Relaxed structures: R3m InSe(0001) on P42/nmc HfO2(101)

3 cells of InSe(0001) on 2 of HfO2(101), with [1-100] along [010]; the film is strained by +3.9% and +2.3% in the plane and −2.0% along its normal. The learned potential PET-MAD placed the film on the substrate, for up to three pairs of terminations. DFT then relaxed up to 6 Å on each side of the interface, with the rest of the substrate held and the rest of the film rigid, and the same atoms of each slab alone.

The interface (28 Hf, 18 In, 56 O and 18 Se atoms), relaxed in r2SCAN+rVV10:
120
Lattice="-7.1284 0 0 -3.5642 -6.265 0 0 0 57.6" pbc="T T F"
O -5.362 -0.582 6.94
O -1.798 -0.582 6.94
O -7.128 -4.027 7.143
O -3.564 -4.027 7.143
Hf -8.917 -4.963 7.774
Hf -5.352 -4.963 7.774
Hf -7.116 -1.741 7.871
Hf -3.552 -1.741 7.871
O -5.343 -2.621 8.455
O -1.778 -2.621 8.455
O -7.134 -6.151 8.7
O -3.57 -6.151 8.7
O -8.915 -4.756 9.841
O -5.35 -4.756 9.841
O -7.126 -2.003 10.104
O -3.562 -2.003 10.104
Hf -7.127 -5.988 10.744
Hf -3.563 -5.988 10.744
Hf -5.347 -2.885 10.7
Hf -1.783 -2.885 10.7
O -5.346 -0.586 11.327
O -1.782 -0.586 11.327
O -7.128 -4.116 11.594
O -3.564 -4.116 11.594
O -5.346 -2.7 12.784
O -1.782 -2.7 12.784
O -7.129 -6.243 13.068
O -3.564 -6.243 13.068
Hf -7.128 -3.965 13.659
Hf -3.564 -3.965 13.659
Hf -5.346 -0.832 13.659
Hf -1.782 -0.832 13.659
O -8.911 -4.819 14.25
O -5.346 -4.819 14.25
O -7.128 -2.097 14.534
O -3.564 -2.097 14.534
O -5.346 -0.672 15.715
O -1.782 -0.672 15.715
O -7.128 -4.215 15.999
O -3.564 -4.215 15.999
Hf -8.911 -5.069 16.59
Hf -5.346 -5.069 16.59
Hf -7.129 -1.937 16.59
Hf -3.564 -1.937 16.59
O -5.346 -2.791 17.181
O -1.782 -2.791 17.181
O -7.128 -0.069 17.465
O -3.564 -0.069 17.465
O -8.911 -4.909 18.647
O -5.346 -4.909 18.647
O -7.128 -2.188 18.931
O -3.564 -2.188 18.931
Hf -7.128 -6.174 19.521
Hf -3.564 -6.174 19.521
Hf -5.346 -3.042 19.521
Hf -1.782 -3.042 19.521
O -5.346 -0.763 20.112
O -1.782 -0.763 20.112
O -7.128 -4.306 20.396
O -3.564 -4.306 20.396
O -5.342 -2.89 21.58
O -1.726 -2.88 21.589
O -7.126 -0.181 21.865
O -3.598 -0.131 21.858
Hf -1.819 -0.996 22.408
Hf -7.15 -4.143 22.488
Hf -3.632 -4.123 22.465
Hf -5.355 -1.031 22.474
O -5.369 -5.04 23.018
O -8.971 -4.964 23.108
O -3.551 -2.246 23.293
O -7.002 -2.291 23.396
O -1.732 -0.899 24.437
O -5.2 -0.799 24.527
O -3.671 -4.322 24.731
O -7.136 -4.494 24.767
Hf -9.063 -5.156 25.274
Hf -5.41 -5.392 25.4
Hf -7.111 -2.075 25.421
Hf -3.585 -2.057 25.379
O -1.778 -3.065 25.962
O -5.37 -2.9 26.08
O -7.089 -0.148 26.191
O -3.222 -0.323 26.382
Se -4.948 -4.308 28.926
Se -4.98 -0.067 28.936
Se -1.352 -2.173 28.978
In -3.78 -2.173 30.101
In -7.332 -4.282 30.152
In -0.2 -0.086 30.165
In -7.332 -4.275 32.938
In -3.776 -2.185 32.916
In -0.209 -0.094 32.939
Se -4.949 -4.273 34.124
Se -1.384 -2.185 34.124
Se -4.949 -0.096 34.124
Se -2.568 -4.271 37.189
Se -6.133 -2.182 37.189
Se -2.568 -0.094 37.189
In -4.957 -4.271 38.392
In -1.393 -2.182 38.392
In -4.957 -0.094 38.392
In -4.96 -4.274 41.185
In -1.395 -2.186 41.185
In -4.96 -0.097 41.185
Se -2.572 -4.273 42.387
Se -6.137 -2.185 42.387
Se -2.572 -0.096 42.387
Se -7.321 -4.271 45.452
Se -3.757 -2.182 45.452
Se -0.192 -0.094 45.452
In -2.581 -4.271 46.654
In -6.145 -2.182 46.654
In -2.581 -0.094 46.654
In -2.577 -4.273 49.454
In -6.141 -2.185 49.454
In -2.577 -0.097 49.454
Se -7.318 -4.273 50.657
Se -3.753 -2.185 50.657
Se -0.189 -0.096 50.657

The strained slab of R3m InSe(0001) alone (18 In and 18 Se atoms), relaxed in r2SCAN+rVV10:
36
Lattice="-7.1284 0 0 -3.5642 -6.265 0 0 0 35.84" pbc="T T F"
Se -4.955 -4.275 7.054
Se -1.391 -2.187 7.054
Se -4.955 -0.098 7.054
In -7.343 -4.275 8.256
In -3.779 -2.187 8.256
In -0.214 -0.099 8.256
In -7.346 -4.274 11.055
In -3.781 -2.185 11.055
In -0.217 -0.097 11.055
Se -4.957 -4.273 12.253
Se -1.393 -2.185 12.253
Se -4.957 -0.096 12.253
Se -2.577 -4.271 15.318
Se -6.141 -2.182 15.318
Se -2.577 -0.094 15.318
In -4.965 -4.27 16.521
In -1.401 -2.182 16.521
In -4.966 -0.094 16.521
In -4.968 -4.274 19.314
In -1.404 -2.186 19.314
In -4.968 -0.097 19.314
Se -2.581 -4.273 20.516
Se -6.145 -2.185 20.516
Se -2.581 -0.096 20.516
Se -7.329 -4.271 23.581
Se -3.765 -2.182 23.581
Se -0.201 -0.094 23.581
In -2.589 -4.27 24.784
In -6.154 -2.182 24.784
In -2.589 -0.094 24.784
In -2.586 -4.273 27.584
In -6.15 -2.185 27.584
In -2.586 -0.096 27.584
Se -7.326 -4.273 28.786
Se -3.762 -2.184 28.786
Se -0.198 -0.096 28.786
